Relaxed crystal structures

TaSiN3 (C2/m), relaxed in r2SCAN:
{"group": "C2/m", "cell": {"a": 12.593, "b": 3.036, "c": 5.781, "beta": 102.51}, "sites": [["Si", "4i", 0.0874, 0, 0.7836], ["Ta", "4i", 0.3492, 0, 0.6966], ["N", "4i", 0.1546, 0, 0.0816], ["N", "4i", 0.4862, 0, 0.2526], ["N", "4i", 0.83, 0, 0.4236]]}

Ba2AlTaO6 (Fm-3m), relaxed in r2SCAN:
{"group": "Fm-3m", "cell": {"a": 7.974}, "sites": [["Ba", "8c", 0.25, 0.25, 0.25], ["Al", "4b", 0.5, 0.5, 0.5], ["Ta", "4a", 0, 0, 0], ["O", "24e", 0.2521, 0, 0]]}

K2TaSbO6 (Fm-3m), relaxed in r2SCAN:
{"group": "Fm-3m", "cell": {"a": 7.947}, "sites": [["K", "8c", 0.25, 0.25, 0.25], ["Sb", "4b", 0.5, 0.5, 0.5], ["Ta", "4a", 0, 0, 0], ["O", "24e", 0.2499, 0, 0]]}

Rb2TaSbO6 (Fm-3m), relaxed in r2SCAN:
{"group": "Fm-3m", "cell": {"a": 8.044}, "sites": [["Rb", "8c", 0.25, 0.25, 0.25], ["Sb", "4b", 0.5, 0.5, 0.5], ["Ta", "4a", 0, 0, 0], ["O", "24e", 0.2494, 0, 0]]}

K2TaAsO6 (Fm-3m), relaxed in r2SCAN:
{"group": "Fm-3m", "cell": {"a": 7.688}, "sites": [["K", "8c", 0.25, 0.25, 0.25], ["As", "4b", 0.5, 0.5, 0.5], ["Ta", "4a", 0, 0, 0], ["O", "24e", 0.2591, 0, 0]]}

K2TaSbO6 (R3), relaxed in r2SCAN:
{"group": "R3", "cell": {"a": 5.44, "c": 18.023}, "sites": [["K", "3a", 0, 0, 0.357], ["K", "3a", 0, 0, 0.6364], ["Sb", "3a", 0, 0, 0.1579], ["Ta", "3a", 0, 0, 0.8347], ["O", "9b", 0.3267, 0.0702, 0.2252], ["O", "9b", 0.6737, 0.9264, 0.7658]]}

K2TaSbO6 (P23), relaxed in r2SCAN:
{"group": "P23", "cell": {"a": 9.667}, "sites": [["K", "4e", 0.2432, 0.2432, 0.2432], ["K", "4e", 0.8436, 0.8436, 0.8436], ["K", "4e", 0.6544, 0.6544, 0.6544], ["Sb", "6g", 0.1568, 0, 0.5], ["Ta", "6h", 0.343, 0.5, 0], ["O", "6f", 0.3619, 0, 0], ["O", "6i", 0.1352, 0.5, 0.5], ["O", "12j", 0.9966, 0.349, 0.2923], ["O", "12j", 0.5016, 0.1511, 0.2071]]}

K2TaSbO6 (P4/mmm), relaxed in r2SCAN:
{"group": "P4/mmm", "cell": {"a": 3.981, "c": 7.928}, "sites": [["K", "2h", 0.5, 0.5, 0.251], ["Ta", "1a", 0, 0, 0], ["Sb", "1b", 0, 0, 0.5], ["O", "2f", 0, 0.5, 0], ["O", "2e", 0, 0.5, 0.5], ["O", "2g", 0, 0, 0.2505]]}
